Relaxed structures: F-43m AlP(110) on F-43m ZnTe(110)

4 cells of AlP(110) on 3 of ZnTe(110), with [1-10] along [1-1-2]; the film is strained by −3.5% and −3.5% in the plane and +2.4% along its normal. The learned potential PET-MAD placed the film on the substrate, for up to three pairs of terminations. DFT then relaxed up to 6 Å on each side of the interface, with the rest of the substrate held and the rest of the film rigid, and the same atoms of each slab alone.

The strained slab of F-43m AlP(110) alone (40 Al and 40 P atoms), relaxed in r2SCAN+rVV10:
80
Lattice="4.303 6.0853 0 -8.606 6.0853 0 0 0 32" pbc="T T F"
P -2.571 4.385 6.858
P -6.873 7.428 6.858
P -0.419 7.428 6.858
P -4.722 10.47 6.858
Al -0.283 0.485 7.495
Al -4.586 3.528 7.496
Al 1.869 3.528 7.495
Al -2.434 6.571 7.495
Al -1.697 3.768 8.965
Al -6 6.81 8.965
Al 0.454 6.81 8.965
Al -3.849 9.853 8.965
P -1.642 1.447 9.097
P -5.945 4.49 9.098
P 0.509 4.49 9.098
P -3.794 7.532 9.098
P -2.69 4.47 11.018
P -6.993 7.512 11.018
P -0.538 7.513 11.018
P -4.841 10.555 11.018
Al -0.594 0.706 11.073
Al -4.897 3.749 11.074
Al 1.558 3.749 11.074
Al -2.745 6.791 11.074
P -1.641 1.446 13.03
Al -1.684 3.757 13.03
P -5.944 4.488 13.03
P 0.511 4.489 13.03
Al -5.987 6.799 13.03
Al 0.468 6.799 13.03
P -3.792 7.531 13.03
Al -3.835 9.842 13.03
Al -0.608 0.714 15.008
Al -4.911 3.757 15.008
Al 1.543 3.757 15.008
P -2.717 4.489 15.007
Al -2.76 6.799 15.008
P -7.02 7.531 15.007
P -0.565 7.531 15.007
P -4.868 10.574 15.007
P -1.641 1.446 16.985
Al -1.684 3.757 16.985
P -5.944 4.488 16.985
P 0.511 4.489 16.985
Al -5.987 6.799 16.985
Al 0.468 6.799 16.985
P -3.792 7.531 16.985
Al -3.835 9.842 16.985
Al -0.608 0.714 18.963
Al -4.911 3.757 18.963
Al 1.543 3.757 18.963
P -2.717 4.489 18.962
Al -2.76 6.799 18.963
P -7.02 7.531 18.962
P -0.565 7.531 18.962
P -4.868 10.574 18.962
Al -1.664 3.746 20.906
Al -5.967 6.789 20.906
Al 0.488 6.789 20.906
Al -3.815 9.832 20.906
P -1.616 1.431 20.96
P -5.919 4.473 20.96
P 0.535 4.473 20.96
P -3.768 7.516 20.96
P -2.716 4.494 22.874
P -7.019 7.536 22.874
P -0.564 7.536 22.874
P -4.867 10.579 22.874
Al -0.612 0.725 23.005
Al -4.915 3.767 23.005
Al 1.54 3.767 23.005
Al -2.763 6.81 23.005
Al -1.343 3.525 24.461
Al -5.646 6.568 24.461
Al 0.808 6.568 24.461
Al -3.494 9.61 24.461
P -1.495 1.35 25.108
P -5.798 4.393 25.108
P 0.656 4.393 25.108
P -3.647 7.436 25.108
